Relaxed structures: P63mc ZnO(10-10) on P43212 ZnP2(001)

3 cells of ZnO(10-10) on 2 of ZnP2(001), with [0001] along [100]; the film is strained by +3.9% and −3.2% in the plane and −0.8% along its normal. The learned potential PET-MAD placed the film on the substrate, for up to three pairs of terminations. DFT then relaxed up to 6 Å on each side of the interface, with the rest of the substrate held and the rest of the film rigid, and the same atoms of each slab alone.

The strained slab of P63mc ZnO(10-10) alone (48 O and 48 Zn atoms), relaxed in r2SCAN+rVV10:
96
Lattice="5.0366 0 0 0 10.0732 0 0 0 33.6" pbc="T T F"
O 3.76 1.044 6.699
O 3.759 4.401 6.7
O 3.759 7.76 6.7
Zn 1.924 1.042 6.976
Zn 1.924 4.4 6.976
Zn 1.924 7.757 6.976
Zn 4.282 2.722 7.447
Zn 4.281 6.08 7.447
Zn 4.281 9.438 7.447
O 1.217 2.722 7.545
O 1.217 6.079 7.545
O 1.217 9.437 7.545
O 3.744 2.718 9.424
O 3.744 6.075 9.424
O 3.744 9.433 9.424
Zn 1.776 2.718 9.474
Zn 1.775 6.075 9.474
Zn 1.775 9.433 9.474
O 1.217 1.039 10.299
Zn 4.267 1.038 10.285
O 1.217 4.397 10.299
Zn 4.267 4.396 10.285
O 1.217 7.754 10.298
Zn 4.266 7.753 10.285
Zn 1.766 1.033 12.184
O 3.746 1.037 12.197
Zn 1.766 4.391 12.184
O 3.746 4.395 12.197
Zn 1.766 7.748 12.184
O 3.746 7.753 12.197
O 1.227 2.715 13.066
Zn 4.284 2.713 13.079
O 1.227 6.072 13.066
Zn 4.284 6.071 13.079
O 1.227 9.43 13.066
Zn 4.284 9.429 13.079
Zn 1.766 2.712 14.962
O 3.746 2.716 14.975
Zn 1.766 6.07 14.962
O 3.746 6.074 14.975
Zn 1.766 9.427 14.962
O 3.746 9.431 14.975
O 1.227 1.036 15.844
O 1.227 4.394 15.844
O 1.227 7.751 15.844
Zn 4.284 1.034 15.857
Zn 4.284 4.392 15.857
Zn 4.284 7.75 15.857
Zn 1.766 1.033 17.74
Zn 1.766 4.391 17.74
Zn 1.766 7.748 17.74
O 3.746 1.037 17.753
O 3.746 4.395 17.753
O 3.746 7.753 17.753
O 1.227 2.715 18.622
Zn 4.284 2.713 18.634
O 1.227 6.072 18.622
Zn 4.284 6.071 18.634
O 1.227 9.43 18.622
Zn 4.284 9.429 18.634
Zn 1.766 2.712 20.518
O 3.746 2.716 20.53
Zn 1.766 6.07 20.518
O 3.746 6.074 20.53
Zn 1.766 9.427 20.518
O 3.746 9.431 20.53
O 1.227 1.036 21.4
Zn 4.284 1.034 21.412
O 1.227 4.394 21.4
Zn 4.284 4.392 21.412
Zn 4.284 7.75 21.412
O 1.227 7.751 21.4
Zn 1.747 1.036 23.312
O 3.732 1.038 23.299
Zn 1.747 4.394 23.312
O 3.732 4.396 23.299
Zn 1.747 7.752 23.312
O 3.732 7.754 23.299
Zn 4.292 2.717 24.124
Zn 4.292 6.075 24.124
Zn 4.292 9.432 24.124
O 1.223 2.716 24.173
O 1.223 6.074 24.173
O 1.223 9.432 24.173
O 3.734 2.719 26.054
O 3.734 6.077 26.054
O 3.734 9.435 26.054
Zn 1.763 2.719 26.151
Zn 1.763 6.077 26.151
Zn 1.763 9.435 26.151
Zn 4.442 1.04 26.622
Zn 4.442 4.398 26.622
Zn 4.442 7.756 26.622
O 1.24 1.04 26.901
O 1.24 4.398 26.901
O 1.24 7.756 26.901
